Relaxed structures: Cmcm TiSi2(010) on P4/nbm BaAl2Te4(100)

10 cells of TiSi2(010) on 2 of BaAl2Te4(100), with [100] along [001]; the film is strained by −4.1% and −4.6% in the plane and +2.8% along its normal. The learned potential PET-MAD placed the film on the substrate, for up to three pairs of terminations. DFT then relaxed up to 6 Å on each side of the interface, with the rest of the substrate held and the rest of the film rigid, and the same atoms of each slab alone.

The interface (20 Al, 10 Ba, 80 Si, 40 Te and 40 Ti atoms), relaxed in r2SCAN+rVV10:
190
Lattice="6.7176 0 0 0 17.0857 0 0 0 48" pbc="T T F"
Te 1.679 2.79 7.103
Te 5.042 5.761 7.102
Te 1.679 11.333 7.103
Te 5.042 14.304 7.102
Al 3.36 4.275 8.489
Al 6.717 4.273 8.463
Al 3.36 12.818 8.489
Al 6.717 12.816 8.463
Ba 6.716 0 8.711
Ba 6.716 8.543 8.711
Te 5.037 2.844 9.946
Te 1.68 5.702 9.947
Te 5.037 11.387 9.946
Te 1.68 14.245 9.947
Te 1.693 1.444 11.414
Te 5.026 7.101 11.412
Te 1.693 9.986 11.414
Te 5.026 15.644 11.412
Al 0 0 12.837
Al 3.359 0 12.837
Ba 0 4.271 12.837
Al 0 8.543 12.837
Al 3.359 8.543 12.837
Ba 0 12.814 12.837
Te 5.028 1.436 14.272
Te 1.69 7.107 14.272
Te 5.028 9.979 14.272
Te 1.69 15.65 14.272
Te 1.69 2.836 15.672
Te 5.028 5.707 15.672
Te 1.69 11.378 15.672
Te 5.028 14.25 15.672
Ba 0 0 17.108
Al 0 4.271 17.108
Al 3.359 4.271 17.108
Ba 0 8.543 17.108
Al 0 12.814 17.108
Al 3.359 12.814 17.108
Te 5.028 2.836 18.544
Te 1.69 5.707 18.544
Te 5.028 11.378 18.544
Te 1.69 14.25 18.544
Te 1.69 1.436 19.944
Te 5.028 7.107 19.944
Te 1.69 9.979 19.944
Te 5.028 15.65 19.944
Al 0 0 21.38
Al 3.359 0 21.38
Ba 0 4.271 21.38
Al 0 8.543 21.38
Al 3.359 8.543 21.38
Ba 0 12.814 21.38
Te 4.968 10.085 22.675
Te 5.028 1.441 22.817
Te 1.672 7.09 22.793
Te 1.73 15.595 22.751
Te 5.269 14.126 24.41
Te 1.393 11.327 24.473
Te 1.748 3.099 24.735
Te 5.121 5.173 24.776
Ba 6.099 8.294 25.319
Ba 0.188 0.043 25.426
Al 3.322 12.759 25.397
Al 6.655 12.716 26.395
Al 3.215 4.49 26.544
Al 0.337 4.597 26.529
Te 2.065 7.031 26.694
Te 4.553 10.82 26.719
Te 2.114 14.626 26.803
Te 5.064 2.186 27.283
Si 5.266 15.617 28.39
Ti 0.242 7.05 29.008
Ti 0.118 10.664 28.97
Ti 0.253 13.994 29.004
Ti 0.123 3.583 29.109
Ti 3.509 7.101 29.084
Si 5.264 8.773 29.104
Ti 3.526 14.054 29.13
Ti 0.108 0.264 29.246
Ti 3.62 0.255 29.17
Ti 3.59 3.603 29.168
Ti 3.558 10.548 29.208
Si 1.871 5.302 29.501
Si 5.221 5.398 29.506
Si 1.86 1.93 29.646
Si 1.808 8.892 29.555
Si 1.877 12.254 29.641
Si 5.21 12.339 29.719
Si 1.853 15.722 29.808
Si 5.22 1.946 30.008
Si 5.242 14.22 31.035
Si 1.855 7.116 31.121
Si 5.238 7.203 31.071
Si 5.243 10.443 31.101
Si 5.219 0.024 31.17
Si 1.859 3.699 31.247
Si 5.222 3.789 31.313
Si 1.845 10.562 31.268
Si 1.864 13.926 31.287
Si 1.864 0.33 31.383
Ti 0.135 12.275 31.947
Ti 0.157 1.993 32.016
Ti 3.568 1.992 32.014
Ti 0.189 5.447 31.953
Ti 3.54 5.453 31.954
Ti 0.205 8.831 31.973
Ti 3.522 8.826 31.964
Ti 3.595 12.271 31.952
Ti 0.249 15.656 32.061
Ti 3.488 15.658 32.05
Si 0.181 0.292 34.007
Si 3.546 0.292 34.001
Si 1.864 2.008 34.012
Si 5.221 2 34.026
Si 0.183 3.722 33.976
Si 3.543 3.725 33.974
Si 1.863 5.429 33.989
Si 5.222 5.436 33.989
Si 0.183 7.134 33.968
Si 3.543 7.137 33.962
Si 1.863 8.839 33.988
Si 5.222 8.836 33.986
Si 0.18 10.545 33.967
Si 3.547 10.544 33.959
Si 1.863 12.249 33.983
Si 5.223 12.252 33.991
Si 3.548 13.947 33.985
Si 0.18 13.951 33.989
Si 1.865 15.662 34.049
Si 5.223 15.663 34.022
Ti 1.863 0.294 36.018
Ti 5.222 0.294 36.018
Ti 1.863 3.711 36.018
Ti 5.222 3.711 36.018
Ti 1.863 7.128 36.018
Ti 5.222 7.128 36.018
Ti 1.863 10.546 36.018
Ti 5.222 10.546 36.018
Ti 1.863 13.963 36.018
Ti 5.222 13.963 36.018
Si 0.183 2.003 36.698
Si 3.541 2.003 36.698
Si 0.183 5.42 36.698
Si 3.541 5.42 36.698
Si 0.183 8.837 36.698
Si 3.541 8.837 36.698
Si 0.183 12.254 36.698
Si 3.541 12.254 36.698
Si 0.183 15.671 36.698
Si 3.541 15.671 36.698
Si 0.18 0.294 38.331
Si 3.539 0.294 38.331
Si 0.18 3.711 38.331
Si 3.539 3.711 38.331
Si 0.18 7.128 38.331
Si 3.539 7.128 38.331
Si 0.18 10.546 38.331
Si 3.539 10.546 38.331
Si 0.18 13.963 38.331
Si 3.539 13.963 38.331
Ti 1.861 2.003 38.904
Ti 5.22 2.003 38.904
Ti 1.861 5.42 38.904
Ti 5.22 5.42 38.904
Ti 1.861 8.837 38.904
Ti 5.22 8.837 38.904
Ti 1.861 12.255 38.904
Ti 5.22 12.255 38.904
Ti 1.861 15.672 38.904
Ti 5.22 15.672 38.904
Si 1.862 0.298 40.973
Si 5.22 0.298 40.973
Si 0.18 2.004 40.983
Si 3.539 2.004 40.983
Si 1.862 3.715 40.973
Si 5.22 3.715 40.973
Si 0.18 5.421 40.983
Si 3.539 5.421 40.983
Si 1.862 7.132 40.973
Si 5.22 7.132 40.973
Si 0.18 8.838 40.983
Si 3.539 8.838 40.983
Si 1.862 10.549 40.973
Si 5.22 10.549 40.973
Si 0.18 12.255 40.983
Si 3.539 12.255 40.983
Si 1.862 13.967 40.973
Si 5.22 13.967 40.973
Si 0.18 15.672 40.983
Si 3.539 15.672 40.983

The strained slab of Cmcm TiSi2(010) alone (80 Si and 40 Ti atoms), relaxed in r2SCAN+rVV10:
120
Lattice="6.7176 0 0 0 17.0857 0 0 0 25.6" pbc="T T F"
Ti 0.145 0.269 6.891
Ti 3.504 0.269 6.891
Ti 0.145 3.687 6.891
Ti 3.504 3.687 6.891
Ti 0.145 7.104 6.891
Ti 3.504 7.104 6.891
Ti 0.145 10.521 6.891
Ti 3.504 10.521 6.891
Ti 0.145 13.938 6.891
Ti 3.504 13.938 6.891
Si 1.824 1.978 7.11
Si 5.183 1.978 7.11
Si 1.824 5.395 7.11
Si 5.183 5.395 7.11
Si 1.824 8.812 7.11
Si 5.183 8.812 7.11
Si 1.824 12.229 7.11
Si 5.183 12.229 7.11
Si 1.824 15.646 7.11
Si 5.183 15.646 7.11
Si 1.825 0.269 8.859
Si 5.184 0.269 8.859
Si 1.825 3.686 8.859
Si 5.184 3.686 8.859
Si 1.825 7.104 8.859
Si 5.184 7.104 8.859
Si 1.825 10.521 8.859
Si 5.184 10.521 8.859
Si 1.825 13.938 8.859
Si 5.184 13.938 8.859
Ti 0.145 1.978 9.652
Ti 3.504 1.978 9.652
Ti 0.145 5.395 9.652
Ti 3.504 5.395 9.652
Ti 0.145 8.812 9.652
Ti 3.504 8.812 9.652
Ti 0.145 12.229 9.652
Ti 3.504 12.229 9.652
Ti 0.145 15.646 9.652
Ti 3.504 15.646 9.652
Si 0.145 0.269 11.637
Si 3.504 0.269 11.637
Si 0.145 3.686 11.637
Si 3.504 3.686 11.637
Si 0.145 7.103 11.637
Si 3.504 7.103 11.637
Si 0.145 10.521 11.637
Si 3.504 10.521 11.637
Si 0.145 13.938 11.637
Si 3.504 13.938 11.637
Si 1.825 1.977 11.669
Si 5.183 1.977 11.669
Si 1.825 5.394 11.669
Si 5.183 5.394 11.669
Si 1.825 8.812 11.669
Si 5.183 8.812 11.669
Si 1.825 12.229 11.669
Si 5.183 12.229 11.669
Si 1.825 15.646 11.669
Si 5.183 15.646 11.669
Ti 1.824 0.268 13.682
Ti 5.183 0.268 13.682
Ti 1.824 3.685 13.682
Ti 5.183 3.685 13.682
Ti 1.824 7.103 13.682
Ti 5.183 7.103 13.682
Ti 1.824 10.52 13.682
Ti 5.183 10.52 13.682
Ti 1.824 13.937 13.682
Ti 5.183 13.937 13.682
Si 0.144 1.977 14.363
Si 3.503 1.977 14.363
Si 0.144 5.394 14.363
Si 3.503 5.394 14.363
Si 0.144 8.811 14.363
Si 3.503 8.811 14.363
Si 0.144 12.228 14.363
Si 3.503 12.228 14.363
Si 0.144 15.646 14.363
Si 3.503 15.646 14.363
Si 0.142 0.268 15.995
Si 3.501 0.268 15.995
Si 0.142 3.685 15.995
Si 3.501 3.685 15.995
Si 0.142 7.103 15.995
Si 3.501 7.103 15.995
Si 0.142 10.52 15.995
Si 3.501 10.52 15.995
Si 0.142 13.937 15.995
Si 3.501 13.937 15.995
Ti 1.822 1.977 16.568
Ti 5.181 1.977 16.568
Ti 1.822 5.394 16.568
Ti 5.181 5.394 16.568
Ti 1.822 8.812 16.568
Ti 5.181 8.812 16.568
Ti 1.822 12.229 16.568
Ti 5.181 12.229 16.568
Ti 1.822 15.646 16.568
Ti 5.181 15.646 16.568
Si 1.823 0.272 18.637
Si 5.182 0.272 18.637
Si 0.142 1.978 18.647
Si 3.5 1.978 18.647
Si 1.823 3.689 18.637
Si 5.182 3.689 18.637
Si 0.142 5.395 18.647
Si 3.5 5.395 18.647
Si 1.823 7.106 18.637
Si 5.182 7.106 18.637
Si 0.142 8.812 18.647
Si 3.5 8.812 18.647
Si 1.823 10.524 18.637
Si 5.182 10.524 18.637
Si 0.142 12.229 18.647
Si 3.5 12.229 18.647
Si 1.823 13.941 18.637
Si 5.182 13.941 18.637
Si 0.142 15.646 18.647
Si 3.5 15.646 18.647

The interface (20 Al, 10 Ba, 80 Si, 40 Te and 40 Ti atoms), relaxed in r2SCAN+rVV10:
190
Lattice="6.7176 0 0 0 17.0857 0 0 0 48" pbc="T T F"
Te 1.679 2.79 6.802
Te 5.042 5.761 6.801
Te 1.679 11.333 6.802
Te 5.042 14.304 6.801
Al 3.36 4.275 8.188
Al 6.717 4.273 8.162
Al 3.36 12.818 8.188
Al 6.717 12.816 8.162
Ba 6.716 0 8.411
Ba 6.716 8.543 8.411
Te 5.037 2.844 9.645
Te 1.68 5.702 9.646
Te 5.037 11.387 9.645
Te 1.68 14.245 9.646
Te 1.693 1.444 11.113
Te 5.026 7.101 11.111
Te 1.693 9.986 11.113
Te 5.026 15.644 11.111
Al 0 0 12.536
Al 3.359 0 12.536
Ba 0 4.271 12.536
Al 0 8.543 12.536
Al 3.359 8.543 12.536
Ba 0 12.814 12.536
Te 5.028 1.436 13.971
Te 1.69 7.107 13.971
Te 5.028 9.979 13.971
Te 1.69 15.65 13.971
Te 1.69 2.836 15.371
Te 5.028 5.707 15.371
Te 1.69 11.378 15.371
Te 5.028 14.25 15.371
Ba 0 0 16.807
Al 0 4.271 16.807
Al 3.359 4.271 16.807
Ba 0 8.543 16.807
Al 0 12.814 16.807
Al 3.359 12.814 16.807
Te 5.028 2.836 18.243
Te 1.69 5.707 18.243
Te 5.028 11.378 18.243
Te 1.69 14.25 18.243
Te 1.69 1.436 19.643
Te 5.028 7.107 19.643
Te 1.69 9.979 19.643
Te 5.028 15.65 19.643
Al 0 0 21.079
Al 3.359 0 21.079
Ba 0 4.271 21.079
Al 0 8.543 21.079
Al 3.359 8.543 21.079
Ba 0 12.814 21.079
Te 5.037 1.416 22.529
Te 1.684 7.127 22.528
Te 5.025 9.986 22.506
Te 1.696 15.643 22.506
Te 1.689 11.285 23.769
Te 5.045 14.353 23.771
Te 1.669 2.828 23.913
Te 5.068 5.727 23.912
Al 0.011 12.821 25.106
Al 3.369 12.816 25.066
Al 3.371 4.275 25.293
Al 0.012 4.28 25.379
Ba 6.635 8.585 25.396
Ba 0.101 17.052 25.397
Te 5.004 2.689 26.629
Te 1.743 5.869 26.627
Te 5.031 11.546 26.658
Te 1.711 14.092 26.658
Si 0.083 0.853 28.682
Si 6.686 7.71 28.684
Si 3.378 0.859 29.129
Si 3.391 7.704 29.125
Si 3.385 4.282 29.243
Si 3.346 11.049 29.216
Si 3.423 14.601 29.213
Si 0.026 4.282 29.255
Si 0.052 11.084 29.258
Si 6.717 14.565 29.258
Ti 5.075 2.565 29.647
Ti 1.694 5.998 29.647
Ti 5.052 12.786 29.629
Ti 1.717 12.864 29.628
Ti 1.687 2.538 29.724
Ti 5.082 6.026 29.724
Ti 1.666 9.341 29.696
Ti 5.074 9.376 29.743
Ti 1.696 16.273 29.743
Ti 5.103 16.307 29.697
Si 1.704 0.865 31.689
Si 5.07 0.874 31.686
Si 0.027 2.57 31.69
Si 3.387 2.574 31.689
Si 1.707 4.284 31.69
Si 5.064 4.279 31.69
Si 0.026 5.993 31.69
Si 3.384 5.99 31.689
Si 1.701 7.689 31.686
Si 5.067 7.698 31.688
Si 0.027 9.394 31.703
Si 3.378 9.399 31.698
Si 1.704 11.107 31.665
Si 5.061 11.112 31.69
Si 0.026 12.825 31.667
Si 3.385 12.825 31.673
Si 1.71 14.537 31.69
Si 5.067 14.542 31.665
Si 0.026 16.255 31.704
Si 3.393 16.25 31.697
Ti 0.024 0.865 33.741
Ti 3.39 0.865 33.723
Ti 0.027 4.282 33.713
Ti 3.385 4.282 33.724
Ti 0.029 7.698 33.741
Ti 3.38 7.698 33.723
Ti 0.028 11.121 33.702
Ti 3.382 11.123 33.708
Ti 0.025 14.528 33.703
Ti 3.388 14.525 33.708
Si 1.706 2.573 34.364
Si 5.065 2.573 34.364
Si 1.706 5.99 34.364
Si 5.065 5.99 34.364
Si 1.706 9.407 34.364
Si 5.065 9.407 34.364
Si 1.706 12.824 34.364
Si 5.065 12.824 34.364
Si 1.706 16.241 34.364
Si 5.065 16.241 34.364
Si 1.706 0.864 35.977
Si 5.065 0.864 35.977
Si 1.706 4.282 35.977
Si 5.065 4.282 35.977
Si 1.706 7.699 35.977
Si 5.065 7.699 35.977
Si 1.706 11.116 35.977
Si 5.065 11.116 35.977
Si 1.706 14.533 35.977
Si 5.065 14.533 35.977
Ti 0.027 2.573 36.601
Ti 3.386 2.573 36.601
Ti 0.027 5.99 36.601
Ti 3.386 5.99 36.601
Ti 0.027 9.408 36.601
Ti 3.386 9.408 36.601
Ti 0.027 12.825 36.601
Ti 3.386 12.825 36.601
Ti 0.027 16.242 36.601
Ti 3.386 16.242 36.601
Si 0.028 0.865 38.608
Si 3.386 0.865 38.608
Si 1.708 2.574 38.632
Si 5.067 2.574 38.632
Si 0.028 4.282 38.608
Si 3.386 4.282 38.608
Si 1.708 5.991 38.632
Si 5.067 5.991 38.632
Si 0.028 7.699 38.608
Si 3.386 7.699 38.608
Si 1.708 9.408 38.632
Si 5.067 9.408 38.632
Si 0.028 11.117 38.608
Si 3.386 11.117 38.608
Si 1.708 12.825 38.632
Si 5.067 12.825 38.632
Si 0.028 14.534 38.608
Si 3.386 14.534 38.608
Si 1.708 16.242 38.632
Si 5.067 16.242 38.632
Ti 1.706 0.863 40.597
Ti 5.065 0.863 40.597
Ti 1.706 4.28 40.597
Ti 5.065 4.28 40.597
Ti 1.706 7.698 40.597
Ti 5.065 7.698 40.597
Ti 1.706 11.115 40.597
Ti 5.065 11.115 40.597
Ti 1.706 14.532 40.597
Ti 5.065 14.532 40.597
Si 0.027 2.572 41.294
Si 3.386 2.572 41.294
Si 0.027 5.989 41.294
Si 3.386 5.989 41.294
Si 0.027 9.406 41.294
Si 3.386 9.406 41.294
Si 0.027 12.823 41.294
Si 3.386 12.823 41.294
Si 0.027 16.24 41.294
Si 3.386 16.24 41.294

The strained slab of Cmcm TiSi2(010) alone (80 Si and 40 Ti atoms), relaxed in r2SCAN+rVV10:
120
Lattice="6.7176 0 0 0 17.0857 0 0 0 25.6" pbc="T T F"
Si 0.031 0.863 6.722
Si 3.39 0.863 6.724
Si 0.031 4.281 6.723
Si 3.389 4.28 6.723
Si 0.031 7.698 6.723
Si 3.39 7.698 6.723
Si 0.031 11.115 6.723
Si 3.389 11.115 6.723
Si 0.031 14.532 6.723
Si 3.389 14.532 6.723
Ti 1.71 2.572 7.343
Ti 5.069 2.572 7.343
Ti 1.71 5.989 7.343
Ti 5.069 5.989 7.343
Ti 1.71 9.406 7.343
Ti 5.069 9.406 7.343
Ti 1.71 12.823 7.343
Ti 5.069 12.823 7.343
Ti 1.71 16.241 7.343
Ti 5.069 16.241 7.343
Si 1.71 0.863 9.329
Si 5.068 0.864 9.329
Si 0.031 2.572 9.335
Si 3.389 2.572 9.335
Si 1.71 4.281 9.329
Si 5.069 4.28 9.329
Si 0.031 5.989 9.335
Si 3.389 5.989 9.335
Si 1.71 7.698 9.329
Si 5.069 7.698 9.329
Si 0.031 9.406 9.335
Si 3.389 9.406 9.335
Si 1.71 11.115 9.329
Si 5.069 11.115 9.329
Si 0.03 12.823 9.335
Si 3.39 12.824 9.335
Si 1.71 14.532 9.329
Si 5.068 14.532 9.329
Si 0.031 16.241 9.335
Si 3.389 16.241 9.335
Ti 0.03 0.863 11.354
Ti 3.389 0.863 11.355
Ti 0.03 4.281 11.354
Ti 3.389 4.281 11.354
Ti 0.03 7.698 11.355
Ti 3.389 7.698 11.354
Ti 0.03 11.115 11.354
Ti 3.389 11.115 11.354
Ti 0.03 14.532 11.354
Ti 3.389 14.532 11.355
Si 1.71 2.572 11.998
Si 5.069 2.572 11.998
Si 1.71 5.989 11.998
Si 5.069 5.989 11.998
Si 1.71 9.406 11.998
Si 5.069 9.406 11.998
Si 1.71 12.823 11.998
Si 5.069 12.823 11.998
Si 1.71 16.241 11.998
Si 5.069 16.241 11.998
Si 1.71 0.863 13.611
Si 5.069 0.863 13.611
Si 1.71 4.281 13.611
Si 5.069 4.281 13.611
Si 1.71 7.698 13.611
Si 5.069 7.698 13.611
Si 1.71 11.115 13.611
Si 5.069 11.115 13.611
Si 1.71 14.532 13.611
Si 5.069 14.532 13.611
Ti 0.031 2.572 14.235
Ti 3.39 2.572 14.235
Ti 0.031 5.99 14.235
Ti 3.39 5.99 14.235
Ti 0.031 9.407 14.235
Ti 3.39 9.407 14.235
Ti 0.031 12.824 14.235
Ti 3.39 12.824 14.235
Ti 0.031 16.241 14.235
Ti 3.39 16.241 14.235
Si 0.032 0.864 16.242
Si 3.39 0.864 16.242
Si 0.032 4.282 16.242
Si 3.39 4.282 16.242
Si 0.032 7.699 16.242
Si 3.39 7.699 16.242
Si 0.032 11.116 16.242
Si 3.39 11.116 16.242
Si 0.032 14.533 16.242
Si 3.39 14.533 16.242
Si 1.712 2.573 16.266
Si 5.07 2.573 16.266
Si 1.712 5.99 16.266
Si 5.07 5.99 16.266
Si 1.712 9.407 16.266
Si 5.07 9.407 16.266
Si 1.712 12.824 16.266
Si 5.07 12.824 16.266
Si 1.712 16.241 16.266
Si 5.07 16.241 16.266
Ti 1.71 0.862 18.231
Ti 5.069 0.862 18.231
Ti 1.71 4.28 18.231
Ti 5.069 4.28 18.231
Ti 1.71 7.697 18.231
Ti 5.069 7.697 18.231
Ti 1.71 11.114 18.231
Ti 5.069 11.114 18.231
Ti 1.71 14.531 18.231
Ti 5.069 14.531 18.231
Si 0.031 2.571 18.928
Si 3.39 2.571 18.928
Si 0.031 5.988 18.928
Si 3.39 5.988 18.928
Si 0.031 9.405 18.928
Si 3.39 9.405 18.928
Si 0.031 12.822 18.928
Si 3.39 12.822 18.928
Si 0.031 16.239 18.928
Si 3.39 16.239 18.928

The interface (20 Al, 10 Ba, 80 Si, 40 Te and 40 Ti atoms), relaxed in r2SCAN+rVV10:
190
Lattice="6.7176 0 0 0 17.0857 0 0 0 48" pbc="T T F"
Te 1.679 2.79 6.745
Te 5.042 5.761 6.744
Te 1.679 11.333 6.745
Te 5.042 14.304 6.744
Al 3.36 4.275 8.131
Al 6.717 4.273 8.105
Al 3.36 12.818 8.131
Al 6.717 12.816 8.105
Ba 6.716 0 8.354
Ba 6.716 8.543 8.354
Te 5.037 2.844 9.588
Te 1.68 5.702 9.589
Te 5.037 11.387 9.588
Te 1.68 14.245 9.589
Te 1.693 1.444 11.056
Te 5.026 7.101 11.054
Te 1.693 9.986 11.056
Te 5.026 15.644 11.054
Al 0 0 12.479
Al 3.359 0 12.479
Ba 0 4.271 12.479
Al 0 8.543 12.479
Al 3.359 8.543 12.479
Ba 0 12.814 12.479
Te 5.028 1.436 13.915
Te 1.69 7.107 13.915
Te 5.028 9.979 13.915
Te 1.69 15.65 13.915
Te 1.69 2.836 15.314
Te 5.028 5.707 15.314
Te 1.69 11.378 15.314
Te 5.028 14.25 15.314
Ba 0 0 16.75
Al 0 4.271 16.75
Al 3.359 4.271 16.75
Ba 0 8.543 16.75
Al 0 12.814 16.75
Al 3.359 12.814 16.75
Te 5.028 2.836 18.186
Te 1.69 5.707 18.186
Te 5.028 11.378 18.186
Te 1.69 14.25 18.186
Te 1.69 1.436 19.586
Te 5.028 7.107 19.586
Te 1.69 9.979 19.586
Te 5.028 15.65 19.586
Al 0 0 21.022
Al 3.359 0 21.022
Ba 0 4.271 21.022
Al 0 8.543 21.022
Al 3.359 8.543 21.022
Ba 0 12.814 21.022
Te 5.039 1.402 22.491
Te 1.681 7.127 22.483
Te 5.037 9.959 22.482
Te 1.68 15.684 22.491
Te 1.607 2.708 23.949
Te 5.037 5.733 23.86
Te 1.687 11.367 23.868
Te 5.118 14.389 23.945
Al 3.281 4.295 25.18
Al 3.445 12.807 25.184
Al 6.699 4.274 25.305
Al 0.026 12.83 25.311
Ba 0.004 8.55 25.419
Ba 6.713 0.01 26.003
Te 1.688 5.765 26.631
Te 5.037 11.329 26.629
Te 4.918 2.85 26.666
Te 1.809 14.265 26.659
Si 0.01 8.601 29.225
Si 1.692 0.04 29.315
Si 5.042 0.069 29.326
Si 3.366 8.602 29.32
Si 0.066 1.75 29.393
Si 3.301 1.747 29.441
Si 1.691 3.449 29.436
Si 5.046 3.541 29.447
Si 5.043 6.888 29.402
Si 1.69 10.32 29.392
Si 5.042 13.745 29.415
Si 3.429 15.45 29.438
Si 6.67 15.447 29.39
Si 3.411 5.206 29.513
Si 6.685 5.207 29.513
Si 0.044 11.998 29.517
Si 3.327 11.997 29.518
Si 1.689 13.666 29.46
Si 1.683 6.937 29.604
Si 5.052 10.266 29.613
Ti 5.044 1.767 31.44
Ti 1.69 15.439 31.448
Ti 1.684 1.746 31.538
Ti 1.689 5.16 31.517
Ti 1.689 8.639 31.548
Ti 5.045 12.041 31.525
Ti 5.05 15.451 31.531
Ti 5.045 5.202 31.633
Ti 5.045 8.562 31.552
Ti 1.689 12.001 31.63
Si 0.005 0.058 32.089
Si 3.369 0.058 32.099
Si 3.374 3.464 32.093
Si 6.715 3.467 32.089
Si 0.035 6.893 32.1
Si 3.341 6.894 32.109
Si 3.392 10.307 32.109
Si 6.699 10.309 32.101
Si 0.02 13.736 32.09
Si 3.358 13.738 32.093
Si 0.007 1.766 33.712
Si 3.368 1.767 33.718
Si 0.008 5.179 33.719
Si 3.366 5.178 33.723
Si 0.008 8.601 33.731
Si 3.366 8.601 33.739
Si 0.009 12.023 33.719
Si 3.367 12.024 33.723
Si 0.009 15.437 33.713
Si 3.366 15.436 33.718
Ti 1.687 0.058 34.402
Ti 5.046 0.058 34.402
Ti 1.687 3.475 34.402
Ti 5.046 3.475 34.402
Ti 1.687 6.893 34.402
Ti 5.046 6.893 34.402
Ti 1.687 10.31 34.402
Ti 5.046 10.31 34.402
Ti 1.687 13.727 34.402
Ti 5.046 13.727 34.402
Si 0.008 0.058 36.406
Si 3.367 0.058 36.406
Si 1.687 1.766 36.408
Si 5.046 1.766 36.408
Si 0.008 3.475 36.406
Si 3.367 3.475 36.406
Si 1.687 5.183 36.408
Si 5.046 5.183 36.408
Si 0.008 6.892 36.406
Si 3.367 6.892 36.406
Si 1.687 8.6 36.408
Si 5.046 8.6 36.408
Si 0.008 10.309 36.406
Si 3.367 10.309 36.406
Si 1.687 12.018 36.408
Si 5.046 12.018 36.408
Si 0.008 13.726 36.406
Si 3.367 13.726 36.406
Si 1.687 15.435 36.408
Si 5.046 15.435 36.408
Ti 0.009 1.766 38.374
Ti 3.367 1.766 38.374
Ti 0.009 5.184 38.374
Ti 3.367 5.184 38.374
Ti 0.009 8.601 38.374
Ti 3.367 8.601 38.374
Ti 0.009 12.018 38.374
Ti 3.367 12.018 38.374
Ti 0.009 15.435 38.374
Ti 3.367 15.435 38.374
Si 1.688 0.058 39.139
Si 5.046 0.058 39.139
Si 1.688 3.475 39.139
Si 5.046 3.475 39.139
Si 1.688 6.893 39.139
Si 5.046 6.893 39.139
Si 1.688 10.31 39.139
Si 5.046 10.31 39.139
Si 1.688 13.727 39.139
Si 5.046 13.727 39.139
Si 1.685 1.769 40.867
Si 5.043 1.769 40.867
Si 1.685 5.186 40.867
Si 5.043 5.186 40.867
Si 1.685 8.604 40.867
Si 5.043 8.604 40.867
Si 1.685 12.021 40.867
Si 5.043 12.021 40.867
Si 1.685 15.438 40.867
Si 5.043 15.438 40.867
Ti 0.005 0.059 41.147
Ti 3.364 0.059 41.147
Ti 0.005 3.476 41.147
Ti 3.364 3.476 41.147
Ti 0.005 6.894 41.147
Ti 3.364 6.894 41.147
Ti 0.005 10.311 41.147
Ti 3.364 10.311 41.147
Ti 0.005 13.728 41.147
Ti 3.364 13.728 41.147

The strained slab of Cmcm TiSi2(010) alone (80 Si and 40 Ti atoms), relaxed in r2SCAN+rVV10:
120
Lattice="6.7176 0 0 0 17.0857 0 0 0 25.6" pbc="T T F"
Si 1.69 0.059 6.942
Si 5.049 0.059 6.942
Si 0.011 1.767 6.888
Si 3.37 1.767 6.888
Si 1.69 3.476 6.942
Si 5.049 3.476 6.941
Si 0.011 5.184 6.887
Si 3.37 5.184 6.888
Si 1.691 6.893 6.941
Si 5.049 6.893 6.942
Si 0.011 8.601 6.889
Si 3.37 8.601 6.886
Si 1.691 10.31 6.942
Si 5.049 10.31 6.942
Si 0.011 12.019 6.887
Si 3.37 12.019 6.888
Si 1.69 13.727 6.942
Si 5.049 13.727 6.942
Si 0.011 15.436 6.888
Si 3.37 15.436 6.888
Ti 1.69 1.767 9.072
Ti 5.049 1.767 9.072
Ti 1.69 5.184 9.072
Ti 5.049 5.184 9.072
Ti 1.69 8.601 9.072
Ti 5.049 8.601 9.072
Ti 1.69 12.018 9.072
Ti 5.049 12.018 9.072
Ti 1.69 15.435 9.072
Ti 5.049 15.435 9.072
Si 0.011 0.058 9.574
Si 3.369 0.058 9.574
Si 0.011 3.475 9.574
Si 3.369 3.475 9.574
Si 0.011 6.893 9.574
Si 3.37 6.892 9.574
Si 0.011 10.309 9.574
Si 3.369 10.31 9.574
Si 0.011 13.727 9.574
Si 3.369 13.727 9.574
Si 0.011 1.767 11.217
Si 3.37 1.767 11.217
Si 0.011 5.184 11.217
Si 3.37 5.184 11.217
Si 0.011 8.601 11.217
Si 3.37 8.601 11.217
Si 0.011 12.018 11.217
Si 3.37 12.018 11.217
Si 0.011 15.435 11.217
Si 3.37 15.435 11.217
Ti 1.69 0.058 11.908
Ti 5.049 0.058 11.908
Ti 1.69 3.475 11.908
Ti 5.049 3.475 11.908
Ti 1.69 6.892 11.908
Ti 5.049 6.892 11.908
Ti 1.69 10.31 11.908
Ti 5.049 10.31 11.908
Ti 1.69 13.727 11.908
Ti 5.049 13.727 11.908
Si 0.011 0.057 13.912
Si 3.37 0.057 13.912
Si 1.69 1.766 13.915
Si 5.049 1.766 13.915
Si 0.011 3.474 13.912
Si 3.37 3.474 13.912
Si 1.69 5.183 13.915
Si 5.049 5.183 13.915
Si 0.011 6.892 13.912
Si 3.37 6.892 13.912
Si 1.69 8.6 13.915
Si 5.049 8.6 13.915
Si 0.011 10.309 13.912
Si 3.37 10.309 13.912
Si 1.69 12.017 13.915
Si 5.049 12.017 13.915
Si 0.011 13.726 13.912
Si 3.37 13.726 13.912
Si 1.69 15.434 13.915
Si 5.049 15.434 13.915
Ti 0.012 1.766 15.88
Ti 3.37 1.766 15.88
Ti 0.012 5.183 15.88
Ti 3.37 5.183 15.88
Ti 0.012 8.6 15.88
Ti 3.37 8.6 15.88
Ti 0.012 12.018 15.88
Ti 3.37 12.018 15.88
Ti 0.012 15.435 15.88
Ti 3.37 15.435 15.88
Si 1.69 0.058 16.646
Si 5.049 0.058 16.646
Si 1.69 3.475 16.646
Si 5.049 3.475 16.646
Si 1.69 6.892 16.646
Si 5.049 6.892 16.646
Si 1.69 10.309 16.646
Si 5.049 10.309 16.646
Si 1.69 13.727 16.646
Si 5.049 13.727 16.646
Si 1.688 1.769 18.374
Si 5.046 1.769 18.374
Si 1.688 5.186 18.374
Si 5.046 5.186 18.374
Si 1.688 8.603 18.374
Si 5.046 8.603 18.374
Si 1.688 12.021 18.374
Si 5.046 12.021 18.374
Si 1.688 15.438 18.374
Si 5.046 15.438 18.374
Ti 0.008 0.059 18.653
Ti 3.367 0.059 18.653
Ti 0.008 3.476 18.653
Ti 3.367 3.476 18.653
Ti 0.008 6.893 18.653
Ti 3.367 6.893 18.653
Ti 0.008 10.31 18.653
Ti 3.367 10.31 18.653
Ti 0.008 13.727 18.653
Ti 3.367 13.727 18.653
